Relaxed surfaces of InSiS3 (R-3)

Miller indices refer to the conventional cell with roughly a = 6.2 Å, c = 19.6 Å. A slab's termination, or an adsorbate's site, needn't be the most stable one. Unless it was free, the lattice is the bulk crystal's, which may come from another functional.

A (0001) slab (4 In, 12 S and 4 Si atoms), relaxed in r2SCAN+rVV10:
20
Lattice="6.211 0 0 -3.1055 5.3789 0 0 0 24.2001" pbc="T T F"
S 2.061 0.002 7.162
S 5.179 1.784 7.162
S 2.077 3.593 7.162
Si 0 0 7.724
In 3.106 1.793 8.841
In 0 3.586 8.832
Si 0 0 9.98
S 1.032 1.793 10.52
S -2.069 3.589 10.52
S 1.037 5.376 10.52
S -1.032 1.793 13.68
S 2.068 3.589 13.68
S -1.037 5.376 13.68
Si 0 3.586 14.22
In 0 0 15.368
In 3.106 1.793 15.36
Si 0 3.586 16.476
S 1.032 1.802 17.038
S -2.061 3.584 17.038
S 1.029 5.372 17.038

A (0001) slab (6 In, 18 S and 6 Si atoms), relaxed in r2SCAN+rVV10 with the first 10 atoms held:
30
Lattice="6.211 0 0 -3.1055 5.3789 0 0 0 30.7047" pbc="T T F"
S -1.029 1.794 13.675
S 2.066 3.59 13.675
S -1.037 5.373 13.675
Si 0 3.586 14.223
In 3.106 1.793 15.346
In 0 0 15.359
Si 0 3.586 16.482
S 1.037 1.799 17.03
S -2.066 3.581 17.03
S 1.029 5.378 17.03
S 2.061 0.002 7.162
S 5.179 1.784 7.162
S 2.077 3.593 7.162
Si 0 0 7.724
In 3.106 1.793 8.841
In 0 3.586 8.832
Si 0 0 9.98
S 1.032 1.793 10.52
S -2.069 3.589 10.52
S 1.037 5.376 10.52
S 2.074 0 20.185
S -1.037 1.796 20.185
S 2.069 3.583 20.185
Si 3.106 1.793 20.725
In 0 0 21.864
In 0 3.586 21.873
Si 3.106 1.793 22.981
S 4.138 0.009 23.542
S 1.044 1.791 23.542
S 4.134 3.579 23.542
